Relaxed structures from a DFT study of C2H6 adsorbed on TiN(111), with a full layer of O in the places of the next N

They can include metastable forms and reference structures, such as a clean host or a free molecule. Learned potentials proposed many of the starting structures, and made any amorphous part.

A slab (C2H6N36O24Ti48), relaxed in r2SCAN+rVV10 with the first 48 atoms held:
116
Lattice="10.3475 0 0 -5.1737 8.9612 0 0 0 30" pbc="T T F"
O 1.725 0 5
O 6.898 0 5
O -0.862 1.494 5
O 4.311 1.494 5
O 1.725 2.987 5
O 6.898 2.987 5
O -0.862 4.481 5
O 4.311 4.481 5
O -3.449 5.974 5
O 1.725 5.974 5
O -0.862 7.468 5
O 4.311 7.468 5
Ti 3.449 0 5.95
Ti 8.623 0 5.95
Ti 0.862 1.494 5.95
Ti 6.036 1.494 5.95
Ti -1.725 2.987 5.95
Ti 3.449 2.987 5.95
Ti 0.862 4.481 5.95
Ti 6.036 4.481 5.95
Ti -1.725 5.974 5.95
Ti 3.449 5.974 5.95
Ti -4.311 7.468 5.95
Ti 0.862 7.468 5.95
N 0 0 7.17
N 5.174 0 7.17
N 2.587 1.494 7.17
N 7.761 1.494 7.17
N 0 2.987 7.17
N 5.174 2.987 7.17
N -2.587 4.481 7.17
N 2.587 4.481 7.17
N 0 5.974 7.17
N 5.174 5.974 7.17
N -2.587 7.468 7.17
N 2.587 7.468 7.17
Ti 1.725 0 8.389
Ti 6.898 0 8.389
Ti -0.862 1.494 8.389
Ti 4.311 1.494 8.389
Ti 1.725 2.987 8.389
Ti 6.898 2.987 8.389
Ti -0.862 4.481 8.389
Ti 4.311 4.481 8.389
Ti -3.449 5.974 8.389
Ti 1.725 5.974 8.389
Ti -0.862 7.468 8.389
Ti 4.311 7.468 8.389
N 3.45 0.002 9.609
N 8.624 0.002 9.609
N 0.863 1.495 9.609
N 6.037 1.495 9.609
N -1.724 2.989 9.609
N 3.45 2.989 9.609
N 0.863 4.482 9.609
N 6.037 4.482 9.609
N -1.724 5.976 9.609
N 3.45 5.976 9.609
N -4.311 7.469 9.609
N 0.863 7.469 9.609
Ti 0.002 0.003 10.82
Ti 5.176 0.003 10.819
Ti 2.588 1.497 10.819
Ti 7.762 1.497 10.82
Ti 0.001 2.99 10.82
Ti 5.175 2.99 10.819
Ti -2.585 4.483 10.819
Ti 2.588 4.483 10.819
Ti 0.002 5.977 10.819
Ti 5.175 5.977 10.819
Ti -2.586 7.471 10.819
Ti 2.588 7.471 10.819
N 1.726 0.002 12.059
N 6.899 0.003 12.058
N -0.861 1.497 12.058
N 4.313 1.497 12.059
N 1.726 2.99 12.059
N 6.9 2.99 12.059
N -0.861 4.483 12.059
N 4.313 4.483 12.058
N -3.448 5.977 12.058
N 1.726 5.977 12.058
N -0.86 7.47 12.058
N 4.313 7.471 12.058
Ti 3.456 0.013 13.302
Ti 8.63 0.013 13.3
Ti 0.869 1.506 13.301
Ti 6.043 1.506 13.302
Ti -1.718 2.999 13.303
Ti 3.456 3 13.304
Ti 0.869 4.493 13.302
Ti 6.043 4.492 13.3
Ti -1.718 5.985 13.302
Ti 3.456 5.986 13.3
Ti -4.305 7.48 13.305
Ti 0.869 7.48 13.304
O 0.001 0.002 14.227
O 5.174 0.002 14.227
O 2.587 1.495 14.229
O 7.761 1.495 14.228
O 0.001 2.989 14.228
O 5.174 2.989 14.228
O -2.586 4.484 14.229
O 2.588 4.482 14.228
O 0.001 5.976 14.227
O 5.174 5.976 14.226
O -2.583 7.47 14.224
O 2.587 7.47 14.227
H 4.093 7.464 16.415
H 6.449 6.572 16.676
H -3.889 8.334 16.673
C -4.237 7.456 17.222
C 4.598 7.464 17.382
H 4.251 6.586 17.93
H 4.26 8.348 17.927
H -3.734 7.455 18.19

A slab (C2H6N36O24Ti48), relaxed in r2SCAN+rVV10 with the first 48 atoms held:
116
Lattice="10.3475 0 0 -5.1737 8.9612 0 0 0 30" pbc="T T F"
O 1.725 0 5
O 6.898 0 5
O -0.862 1.494 5
O 4.311 1.494 5
O 1.725 2.987 5
O 6.898 2.987 5
O -0.862 4.481 5
O 4.311 4.481 5
O -3.449 5.974 5
O 1.725 5.974 5
O -0.862 7.468 5
O 4.311 7.468 5
Ti 3.449 0 5.95
Ti 8.623 0 5.95
Ti 0.862 1.494 5.95
Ti 6.036 1.494 5.95
Ti -1.725 2.987 5.95
Ti 3.449 2.987 5.95
Ti 0.862 4.481 5.95
Ti 6.036 4.481 5.95
Ti -1.725 5.974 5.95
Ti 3.449 5.974 5.95
Ti -4.311 7.468 5.95
Ti 0.862 7.468 5.95
N 0 0 7.17
N 5.174 0 7.17
N 2.587 1.494 7.17
N 7.761 1.494 7.17
N 0 2.987 7.17
N 5.174 2.987 7.17
N -2.587 4.481 7.17
N 2.587 4.481 7.17
N 0 5.974 7.17
N 5.174 5.974 7.17
N -2.587 7.468 7.17
N 2.587 7.468 7.17
Ti 1.725 0 8.389
Ti 6.898 0 8.389
Ti -0.862 1.494 8.389
Ti 4.311 1.494 8.389
Ti 1.725 2.987 8.389
Ti 6.898 2.987 8.389
Ti -0.862 4.481 8.389
Ti 4.311 4.481 8.389
Ti -3.449 5.974 8.389
Ti 1.725 5.974 8.389
Ti -0.862 7.468 8.389
Ti 4.311 7.468 8.389
N 3.45 0.002 9.609
N 8.624 0.002 9.609
N 0.863 1.495 9.609
N 6.037 1.495 9.609
N -1.724 2.989 9.609
N 3.45 2.989 9.609
N 0.863 4.482 9.609
N 6.037 4.482 9.609
N -1.724 5.976 9.609
N 3.45 5.976 9.609
N -4.311 7.469 9.609
N 0.863 7.469 9.609
Ti 0.002 0.002 10.819
Ti 5.175 0.003 10.819
Ti 2.588 1.497 10.82
Ti 7.762 1.497 10.82
Ti 0.001 2.99 10.82
Ti 5.175 2.99 10.819
Ti -2.585 4.483 10.82
Ti 2.588 4.483 10.819
Ti 0.001 5.977 10.819
Ti 5.175 5.977 10.818
Ti -2.586 7.47 10.819
Ti 2.587 7.47 10.819
N 1.726 0.002 12.058
N 6.899 0.002 12.059
N -0.861 1.496 12.059
N 4.313 1.496 12.058
N 1.726 2.989 12.059
N 6.9 2.989 12.059
N -0.862 4.483 12.059
N 4.313 4.483 12.058
N -3.448 5.977 12.058
N 1.726 5.977 12.058
N -0.861 7.47 12.059
N 4.312 7.47 12.058
Ti 3.456 0.011 13.3
Ti 8.629 0.013 13.302
Ti 0.869 1.506 13.303
Ti 6.043 1.506 13.302
Ti -1.719 3 13.303
Ti 3.456 2.999 13.303
Ti 0.868 4.493 13.298
Ti 6.043 4.492 13.302
Ti -1.717 5.986 13.302
Ti 3.456 5.986 13.303
Ti -4.304 7.479 13.304
Ti 0.869 7.48 13.304
O 5.175 0.001 14.228
O 2.589 1.495 14.226
O 7.762 1.495 14.229
O 0.002 2.989 14.228
O 5.174 2.989 14.228
O -2.587 4.482 14.229
O 2.588 4.483 14.226
O 0.001 5.976 14.228
O 5.174 5.976 14.227
O -2.587 7.47 14.229
O 2.587 7.469 14.227
O 5.173 8.959 14.224
H 1.821 3.159 16.428
H 1.364 0.656 16.59
H -0.102 1.594 16.864
C 0.893 1.378 17.26
C 1.729 2.644 17.386
H 2.74 2.42 17.735
H 1.284 3.347 18.093
H 0.764 0.889 18.227

A slab (C2H6N36O24Ti48), relaxed in r2SCAN+rVV10 with the first 48 atoms held:
116
Lattice="10.3475 0 0 -5.1737 8.9612 0 0 0 30" pbc="T T F"
O 1.725 0 5
O 6.898 0 5
O -0.862 1.494 5
O 4.311 1.494 5
O 1.725 2.987 5
O 6.898 2.987 5
O -0.862 4.481 5
O 4.311 4.481 5
O -3.449 5.974 5
O 1.725 5.974 5
O -0.862 7.468 5
O 4.311 7.468 5
Ti 3.449 0 5.95
Ti 8.623 0 5.95
Ti 0.862 1.494 5.95
Ti 6.036 1.494 5.95
Ti -1.725 2.987 5.95
Ti 3.449 2.987 5.95
Ti 0.862 4.481 5.95
Ti 6.036 4.481 5.95
Ti -1.725 5.974 5.95
Ti 3.449 5.974 5.95
Ti -4.311 7.468 5.95
Ti 0.862 7.468 5.95
N 0 0 7.17
N 5.174 0 7.17
N 2.587 1.494 7.17
N 7.761 1.494 7.17
N 0 2.987 7.17
N 5.174 2.987 7.17
N -2.587 4.481 7.17
N 2.587 4.481 7.17
N 0 5.974 7.17
N 5.174 5.974 7.17
N -2.587 7.468 7.17
N 2.587 7.468 7.17
Ti 1.725 0 8.389
Ti 6.898 0 8.389
Ti -0.862 1.494 8.389
Ti 4.311 1.494 8.389
Ti 1.725 2.987 8.389
Ti 6.898 2.987 8.389
Ti -0.862 4.481 8.389
Ti 4.311 4.481 8.389
Ti -3.449 5.974 8.389
Ti 1.725 5.974 8.389
Ti -0.862 7.468 8.389
Ti 4.311 7.468 8.389
N 3.45 0.002 9.609
N 8.624 0.002 9.609
N 0.863 1.495 9.609
N 6.037 1.495 9.609
N -1.724 2.989 9.609
N 3.45 2.989 9.609
N 0.863 4.482 9.609
N 6.037 4.482 9.609
N -1.724 5.976 9.609
N 3.45 5.976 9.609
N -4.311 7.469 9.609
N 0.863 7.469 9.609
Ti 0.001 0.003 10.82
Ti 5.175 0.003 10.819
Ti 2.588 1.496 10.819
Ti 7.763 1.496 10.821
Ti 0.001 2.99 10.819
Ti 5.176 2.99 10.818
Ti -2.586 4.483 10.819
Ti 2.587 4.483 10.819
Ti 0.002 5.977 10.819
Ti 5.175 5.977 10.819
Ti -2.585 7.471 10.82
Ti 2.589 7.471 10.82
N 1.727 0.002 12.059
N 6.9 0.003 12.059
N -0.862 1.496 12.059
N 4.313 1.496 12.059
N 1.726 2.991 12.058
N 6.899 2.99 12.059
N -0.861 4.483 12.059
N 4.312 4.483 12.058
N -3.448 5.976 12.058
N 1.726 5.976 12.059
N -0.861 7.471 12.058
N 4.312 7.47 12.059
Ti 3.455 0.012 13.305
Ti 8.629 0.012 13.304
Ti 0.867 1.506 13.297
Ti 6.043 1.505 13.302
Ti -1.717 2.998 13.302
Ti 3.456 2.999 13.303
Ti 0.869 4.492 13.304
Ti 6.043 4.492 13.303
Ti -1.718 5.986 13.301
Ti 3.455 5.987 13.302
Ti -4.306 7.481 13.301
Ti 0.869 7.48 13.301
O 0.001 0.002 14.229
O 5.173 0.002 14.229
O 2.589 1.497 14.225
O 7.761 1.495 14.229
O 0.001 2.989 14.228
O 5.174 2.989 14.227
O -2.587 4.483 14.229
O 2.588 4.482 14.228
O 0 5.976 14.228
O 5.174 5.973 14.225
O -2.585 7.469 14.225
O 2.587 7.469 14.229
H 1.742 0.254 16.399
H 6.4 6.715 16.506
H 5.125 7.676 17.249
C -4.169 7.396 17.329
H -2.211 8.337 17.314
C -3.265 8.62 17.298
H 1.727 0.309 18.156
H 6.3 6.835 18.257

A slab (C2H6N36O24Ti48), relaxed in r2SCAN+rVV10 with the first 48 atoms held:
116
Lattice="10.3475 0 0 -5.1737 8.9612 0 0 0 30" pbc="T T F"
O 1.725 0 5
O 6.898 0 5
O -0.862 1.494 5
O 4.311 1.494 5
O 1.725 2.987 5
O 6.898 2.987 5
O -0.862 4.481 5
O 4.311 4.481 5
O -3.449 5.974 5
O 1.725 5.974 5
O -0.862 7.468 5
O 4.311 7.468 5
Ti 3.449 0 5.95
Ti 8.623 0 5.95
Ti 0.862 1.494 5.95
Ti 6.036 1.494 5.95
Ti -1.725 2.987 5.95
Ti 3.449 2.987 5.95
Ti 0.862 4.481 5.95
Ti 6.036 4.481 5.95
Ti -1.725 5.974 5.95
Ti 3.449 5.974 5.95
Ti -4.311 7.468 5.95
Ti 0.862 7.468 5.95
N 0 0 7.17
N 5.174 0 7.17
N 2.587 1.494 7.17
N 7.761 1.494 7.17
N 0 2.987 7.17
N 5.174 2.987 7.17
N -2.587 4.481 7.17
N 2.587 4.481 7.17
N 0 5.974 7.17
N 5.174 5.974 7.17
N -2.587 7.468 7.17
N 2.587 7.468 7.17
Ti 1.725 0 8.389
Ti 6.898 0 8.389
Ti -0.862 1.494 8.389
Ti 4.311 1.494 8.389
Ti 1.725 2.987 8.389
Ti 6.898 2.987 8.389
Ti -0.862 4.481 8.389
Ti 4.311 4.481 8.389
Ti -3.449 5.974 8.389
Ti 1.725 5.974 8.389
Ti -0.862 7.468 8.389
Ti 4.311 7.468 8.389
N 3.45 0.002 9.609
N 8.623 0.002 9.609
N 0.863 1.495 9.609
N 6.037 1.495 9.609
N -1.724 2.989 9.609
N 3.45 2.989 9.609
N 0.863 4.482 9.609
N 6.037 4.482 9.609
N -1.724 5.976 9.609
N 3.45 5.976 9.609
N -4.311 7.469 9.609
N 0.863 7.469 9.609
Ti 0.001 0.003 10.819
Ti 5.175 0.003 10.819
Ti 2.589 1.496 10.819
Ti 7.763 1.496 10.821
Ti 0.001 2.991 10.82
Ti 5.176 2.99 10.819
Ti -2.586 4.483 10.819
Ti 2.588 4.483 10.819
Ti 0.002 5.976 10.818
Ti 5.175 5.977 10.819
Ti -2.585 7.471 10.819
Ti 2.589 7.471 10.82
N 1.727 0.003 12.058
N 6.9 0.003 12.059
N -0.862 1.496 12.059
N 4.313 1.496 12.059
N 1.726 2.991 12.058
N 6.9 2.99 12.059
N -0.861 4.483 12.058
N 4.313 4.483 12.058
N -3.448 5.976 12.057
N 1.726 5.977 12.059
N -0.86 7.471 12.058
N 4.313 7.471 12.059
Ti 3.455 0.013 13.307
Ti 8.63 0.013 13.303
Ti 0.868 1.506 13.297
Ti 6.043 1.506 13.302
Ti -1.717 2.999 13.303
Ti 3.456 3 13.303
Ti 0.869 4.493 13.305
Ti 6.043 4.492 13.303
Ti -1.717 5.985 13.299
Ti 3.457 5.988 13.302
Ti -4.306 7.481 13.299
Ti 0.87 7.48 13.302
O 0.001 0.001 14.228
O 5.173 0.001 14.229
O 2.589 1.497 14.226
O 7.761 1.496 14.229
O 0.001 2.99 14.228
O 5.175 2.99 14.228
O -2.587 4.484 14.229
O 2.588 4.483 14.228
O 0.001 5.976 14.228
O 5.175 5.975 14.226
O -2.584 7.468 14.221
O 2.587 7.469 14.228
H 1.61 0.149 16.454
H -3.634 6.562 16.499
H -2.024 8.437 16.979
C -3.08 8.528 17.241
C -3.733 7.163 17.404
H 5.548 7.255 17.621
H 2.031 0.15 18.162
H -3.278 6.6 18.221

A slab (C2H6N36O24Ti48), relaxed in rev-vdW-DF2 with the first 48 atoms held:
116
Lattice="10.362 0 0 -5.181 8.9737 0 0 0 30.042" pbc="T T F"
O 1.727 0 5.007
O 6.908 0 5.007
O -0.863 1.496 5.007
O 4.317 1.496 5.007
O 1.727 2.991 5.007
O 6.908 2.991 5.007
O -0.863 4.487 5.007
O 4.317 4.487 5.007
O -3.454 5.982 5.007
O 1.727 5.982 5.007
O -0.863 7.479 5.007
O 4.317 7.479 5.007
Ti 3.454 0 5.958
Ti 8.635 0 5.958
Ti 0.863 1.496 5.958
Ti 6.045 1.496 5.958
Ti -1.727 2.991 5.958
Ti 3.454 2.991 5.958
Ti 0.863 4.487 5.958
Ti 6.045 4.487 5.958
Ti -1.727 5.982 5.958
Ti 3.454 5.982 5.958
Ti -4.317 7.479 5.958
Ti 0.863 7.479 5.958
N 0 0 7.18
N 5.181 0 7.18
N 2.591 1.496 7.18
N 7.772 1.496 7.18
N 0 2.991 7.18
N 5.181 2.991 7.18
N -2.591 4.487 7.18
N 2.591 4.487 7.18
N 0 5.982 7.18
N 5.181 5.982 7.18
N -2.591 7.479 7.18
N 2.591 7.479 7.18
Ti 1.727 0 8.401
Ti 6.908 0 8.401
Ti -0.863 1.496 8.401
Ti 4.317 1.496 8.401
Ti 1.727 2.991 8.401
Ti 6.908 2.991 8.401
Ti -0.863 4.487 8.401
Ti 4.317 4.487 8.401
Ti -3.454 5.982 8.401
Ti 1.727 5.982 8.401
Ti -0.863 7.479 8.401
Ti 4.317 7.479 8.401
N 3.455 0.002 9.622
N 8.636 0.002 9.622
N 0.865 1.497 9.622
N 6.045 1.497 9.622
N -1.726 2.993 9.622
N 3.455 2.993 9.622
N 0.864 4.488 9.622
N 6.045 4.488 9.622
N -1.726 5.984 9.622
N 3.455 5.984 9.622
N -4.317 7.48 9.622
N 0.864 7.48 9.622
Ti 0.002 0.003 10.834
Ti 5.183 0.003 10.834
Ti 2.592 1.499 10.835
Ti 7.773 1.499 10.835
Ti 0.001 2.994 10.835
Ti 5.182 2.994 10.835
Ti -2.589 4.489 10.835
Ti 2.592 4.489 10.835
Ti 0.002 5.985 10.834
Ti 5.183 5.986 10.834
Ti -2.589 7.481 10.834
Ti 2.592 7.481 10.834
N 1.728 0.002 12.072
N 6.909 0.002 12.073
N -0.862 1.499 12.072
N 4.319 1.498 12.073
N 1.728 2.994 12.073
N 6.909 2.994 12.073
N -0.862 4.489 12.073
N 4.319 4.489 12.073
N -3.453 5.985 12.072
N 1.728 5.985 12.073
N -0.862 7.48 12.072
N 4.319 7.48 12.072
Ti 3.46 0.011 13.319
Ti 8.641 0.012 13.316
Ti 0.869 1.507 13.318
Ti 6.051 1.507 13.319
Ti -1.721 3.002 13.32
Ti 3.46 3.002 13.32
Ti 0.87 4.497 13.319
Ti 6.05 4.497 13.318
Ti -1.721 5.993 13.319
Ti 3.46 5.993 13.317
Ti -4.312 7.489 13.318
Ti 0.87 7.489 13.32
O 0 0.002 14.252
O 5.181 0.001 14.254
O 2.591 1.496 14.255
O 7.772 1.497 14.255
O 0.001 2.993 14.255
O 5.181 2.993 14.255
O -2.59 4.489 14.255
O 2.591 4.489 14.255
O 0 5.984 14.254
O 5.181 5.984 14.253
O -2.588 7.479 14.251
O 2.591 7.479 14.253
H 4.053 7.501 16.533
H 6.427 6.615 16.796
H -3.933 8.39 16.783
C -4.279 7.507 17.342
C 4.565 7.51 17.507
H 4.223 8.403 18.05
H 4.221 6.628 18.067
H -3.769 7.514 18.317

A slab (C2H6N36O24Ti48), relaxed in vdW-DF2 with the first 48 atoms held:
116
Lattice="10.6041 0 0 -5.3021 9.1834 0 0 0 30.744" pbc="T T F"
O 1.768 0 5.124
O 7.069 0 5.124
O -0.883 1.531 5.124
O 4.418 1.531 5.124
O 1.768 3.061 5.124
O 7.069 3.061 5.124
O -0.883 4.592 5.124
O 4.418 4.592 5.124
O -3.535 6.122 5.124
O 1.768 6.122 5.124
O -0.883 7.653 5.124
O 4.418 7.653 5.124
Ti 3.534 0 6.098
Ti 8.837 0 6.098
Ti 0.883 1.531 6.098
Ti 6.186 1.531 6.098
Ti -1.768 3.061 6.098
Ti 3.534 3.061 6.098
Ti 0.883 4.592 6.098
Ti 6.186 4.592 6.098
Ti -1.768 6.122 6.098
Ti 3.534 6.122 6.098
Ti -4.418 7.653 6.098
Ti 0.883 7.653 6.098
N 0 0 7.348
N 5.302 0 7.348
N 2.651 1.531 7.348
N 7.953 1.531 7.348
N 0 3.061 7.348
N 5.302 3.061 7.348
N -2.651 4.592 7.348
N 2.651 4.592 7.348
N 0 6.122 7.348
N 5.302 6.122 7.348
N -2.651 7.653 7.348
N 2.651 7.653 7.348
Ti 1.768 0 8.597
Ti 7.069 0 8.597
Ti -0.883 1.531 8.597
Ti 4.418 1.531 8.597
Ti 1.768 3.061 8.597
Ti 7.069 3.061 8.597
Ti -0.883 4.592 8.597
Ti 4.418 4.592 8.597
Ti -3.535 6.122 8.597
Ti 1.768 6.122 8.597
Ti -0.883 7.653 8.597
Ti 4.418 7.653 8.597
N 0.885 1.532 9.832
N 6.186 1.532 9.832
N -1.766 6.124 9.832
N 3.535 6.124 9.832
N 3.536 0.002 9.852
N 8.838 0.002 9.852
N -1.767 3.063 9.852
N 3.535 3.063 9.852
N 0.885 4.593 9.852
N 6.187 4.593 9.852
N -4.418 7.654 9.852
N 0.884 7.655 9.852
Ti 0.017 0.03 11.091
Ti 5.319 0.031 11.091
Ti 2.622 1.534 11.088
Ti 7.924 1.534 11.088
Ti 0.017 3.038 11.088
Ti 5.319 3.038 11.089
Ti -2.634 4.622 11.092
Ti 2.668 4.622 11.092
Ti -0.029 6.125 11.088
Ti 5.273 6.125 11.088
Ti -2.634 7.63 11.088
Ti 2.668 7.63 11.088
N 1.763 0.014 12.35
N -0.87 1.534 12.35
N 7.064 0.013 12.351
N 4.432 1.533 12.351
N 1.762 3.052 12.353
N 7.064 3.052 12.353
N -0.889 4.605 12.351
N 4.413 4.605 12.351
N -3.521 6.124 12.35
N 1.781 6.125 12.351
N -0.889 7.644 12.352
N 4.413 7.644 12.352
Ti 3.541 0.008 13.57
Ti 8.843 0.008 13.567
Ti -1.764 3.07 13.57
Ti 3.538 3.07 13.569
Ti 0.89 4.6 13.569
Ti 6.191 4.599 13.569
Ti -4.415 7.662 13.565
Ti 0.888 7.662 13.569
Ti 0.889 1.542 13.787
Ti 6.192 1.541 13.789
Ti -1.762 6.132 13.789
Ti 3.541 6.131 13.787
O 0.009 0.018 14.565
O 5.311 0.017 14.568
O 2.637 1.531 14.57
O 7.94 1.531 14.57
O 0.007 3.051 14.57
O 5.31 3.05 14.57
O -2.642 4.61 14.569
O 2.661 4.609 14.568
O -0.013 6.124 14.569
O 5.289 6.124 14.569
O -2.642 7.643 14.566
O 2.659 7.643 14.568
H 4.146 7.962 16.903
H 6.42 6.841 17.128
H -4 8.596 17.108
C -4.419 7.759 17.673
C 4.665 7.919 17.863
H 4.248 7.083 18.428
H 4.43 8.838 18.406
H -3.903 7.717 18.635
